Relaxed crystal structures

Li5P (R3m), relaxed in r2SCAN:
{"group": "R3m", "cell": {"a": 4.208, "c": 20.528}, "sites": [["P", "3a", 0, 0, 0], ["Li", "3a", 0, 0, 0.1228], ["Li", "3a", 0, 0, 0.3328], ["Li", "3a", 0, 0, 0.6045], ["Li", "3a", 0, 0, 0.7237], ["Li", "3a", 0, 0, 0.8801]]}

Li4P (R-3m), relaxed in r2SCAN:
{"group": "R-3m", "cell": {"a": 4.249, "c": 13.445}, "sites": [["P", "3a", 0, 0, 0], ["Li", "6c", 0, 0, 0.1939], ["Li", "6c", 0, 0, 0.3841]]}

Li4P (P-6m2), relaxed in r2SCAN:
{"group": "P-6m2", "cell": {"a": 4.205, "c": 5.428}, "sites": [["P", "1a", 0, 0, 0], ["Li", "1b", 0, 0, 0.5], ["Li", "1c", "1/3", "2/3", 0], ["Li", "2i", "2/3", "1/3", 0.2166]]}

Li2CuP2 (I-4m2), relaxed in r2SCAN:
{"group": "I-4m2", "cell": {"a": 3.844, "c": 9.738}, "sites": [["Li", "2a", 0, 0, 0], ["Cu", "2c", 0, 0.5, 0.25], ["Li", "2d", 0, 0.5, 0.75], ["P", "4e", 0, 0, 0.3907]]}

Li3P2 (I4/mmm), relaxed in r2SCAN:
{"group": "I4/mmm", "cell": {"a": 3.891, "c": 10.381}, "sites": [["Li", "2a", 0, 0, 0], ["Li", "4d", 0, 0.5, 0.25], ["P", "4e", 0, 0, 0.3982]]}

Li3P2 (Immm), relaxed in r2SCAN:
{"group": "Immm", "cell": {"a": 7.204, "b": 5.299, "c": 3.988}, "sites": [["Li", "2a", 0, 0, 0], ["Li", "4f", 0.1966, 0.5, 0], ["P", "4h", 0, 0.2961, 0.5]]}

Li3P2 (Immm), relaxed in PBEsol:
{"group": "Immm", "cell": {"a": 7.092, "b": 5.234, "c": 3.978}, "sites": [["Li", "2a", 0, 0, 0], ["Li", "4f", 0.1959, 0.5, 0], ["P", "4h", 0, 0.2925, 0.5]]}

Li3P2 (R-3m), relaxed in PBEsol:
{"group": "R-3m", "cell": {"a": 4.099, "c": 15.171}, "sites": [["Li", "3b", 0, 0, 0.5], ["Li", "6c", 0, 0, 0.3008], ["P", "6c", 0, 0, 0.073]]}

Li2CuP2 (Immm), relaxed in r2SCAN:
{"group": "Immm", "cell": {"a": 3.734, "b": 5.07, "c": 7.728}, "sites": [["Li", "4i", 0, 0, 0.2923], ["Cu", "2b", 0, 0.5, 0.5], ["P", "4g", 0, 0.2824, 0]]}

LiCuP (I4/mmm), relaxed in PBEsol:
{"group": "I4/mmm", "cell": {"a": 3.572, "c": 15.901}, "sites": [["Li", "4e", 0, 0, 0.1166], ["Cu", "4d", 0, 0.5, 0.25], ["P", "4e", 0, 0, 0.3468]]}

LiCuP (P4/nmm), relaxed in PBEsol:
{"group": "P4/nmm", "origin": 2, "cell": {"a": 3.676, "c": 6.05}, "sites": [["Cu", "2a", 0.75, 0.25, 0], ["P", "2c", 0.25, 0.25, 0.2396], ["Li", "2c", 0.25, 0.25, 0.658]]}

Li3Cu2P2 (R-3m), relaxed in PBEsol:
{"group": "R-3m", "cell": {"a": 3.943, "c": 20.353}, "sites": [["Li", "3a", 0, 0, 0], ["Li", "6c", 0, 0, 0.1297], ["P", "6c", 0, 0, 0.2585], ["Cu", "6c", 0, 0, 0.3872]]}
